Relaxed structures from a DFT study of gaseous Rh(iPr-amd); name: (N,N'-diisopropylacetamidinato)rhodium

They can include metastable forms and fragments. An ion may have rearranged or come apart. Learned potentials proposed many of the starting structures.

The cation of Rh(iPr-amd) (8 C, 17 H, 2 N and 1 Rh atoms, charge +1, doublet), relaxed in ωB97X-D3(BJ):
28
pbc="F F F"
Rh 1.514 -1.164 -0.245
C 0.426 -0.694 -3.388
C -0.107 0.377 -2.442
C 0.492 1.756 -2.716
N 0.191 -0.037 -1.071
C -0.341 0.353 0.079
C -1.52 1.241 0.297
N 0.414 -0.227 1.022
C 0.082 -0.427 2.433
C 1.374 -0.602 3.222
C -0.868 -1.615 2.589
H 1.526 -0.761 -3.316
H 0.184 -0.441 -4.43
H -0.013 -1.678 -3.165
H -1.205 0.422 -2.536
H 0.257 2.072 -3.743
H 0.093 2.514 -2.026
H 1.588 1.729 -2.605
H -1.204 2.149 0.835
H -1.974 1.536 -0.656
H -2.276 0.729 0.91
H -0.422 0.497 2.767
H 1.158 -0.709 4.295
H 1.903 -1.517 2.901
H 2.044 0.26 3.087
H -0.386 -2.541 2.239
H -1.137 -1.749 3.648
H -1.796 -1.473 2.016

The anion of Rh(iPr-amd) (8 C, 17 H, 2 N and 1 Rh atoms, charge -1, quartet), relaxed in ωB97X-D3(BJ):
28
pbc="F F F"
Rh 1.658 -1.843 0.143
C 3.231 1.631 0.091
C 1.753 1.647 0.485
C 1.595 1.916 1.989
N 1.172 0.378 0.12
C -0.123 0.171 -0.054
C -1.154 1.287 -0.154
N -0.461 -1.105 -0.131
C -1.768 -1.56 -0.54
C -2.072 -2.88 0.172
C -1.828 -1.743 -2.065
H 3.738 0.794 0.598
H 3.734 2.577 0.361
H 3.334 1.468 -0.993
H 1.276 2.488 -0.063
H 2.082 2.861 2.293
H 0.529 1.971 2.267
H 2.046 1.085 2.556
H -1.888 1.203 0.664
H -0.693 2.281 -0.099
H -1.709 1.218 -1.103
H -2.56 -0.836 -0.252
H -3.049 -3.294 -0.133
H -1.282 -3.613 -0.063
H -2.071 -2.735 1.264
H -1.043 -2.452 -2.375
H -2.809 -2.128 -2.397
H -1.636 -0.788 -2.581
